Relaxed crystal structures

K2SnF6 (C2/m), no spin, relaxed in r2SCAN+U:
{"group": "C2/m", "cell": {"a": 10.487, "b": 5.958, "c": 6.249, "beta": 116.58}, "sites": [["K", "4i", 0.2673, 0, 0.7609], ["Sn", "2a", 0, 0, 0], ["F", "4i", 0.1817, 0, 0.2981], ["F", "8j", 0.0771, 0.2336, 0.8673]]}

RbKMo2F6 (I4/mmm), relaxed in r2SCAN+U:
{"group": "I4/mmm", "cell": {"a": 5.977, "c": 10.281}, "sites": [["Rb", "2a", 0, 0, 0], ["K", "2b", 0, 0, 0.5], ["Mo", "4d", 0, 0.5, 0.25], ["F", "4c", 0, 0.5, 0], ["F", "8f", 0.25, 0.25, 0.25]]}

RbKMo2F6 (I422), relaxed in r2SCAN+U:
{"group": "I422", "cell": {"a": 6.649, "c": 8.463}, "sites": [["K", "2a", 0, 0, 0], ["Rb", "2b", 0, 0, 0.5], ["Mo", "4d", 0, 0.5, 0.25], ["F", "4c", 0, 0.5, 0], ["F", "8j", 0.2227, 0.7227, 0.25]]}
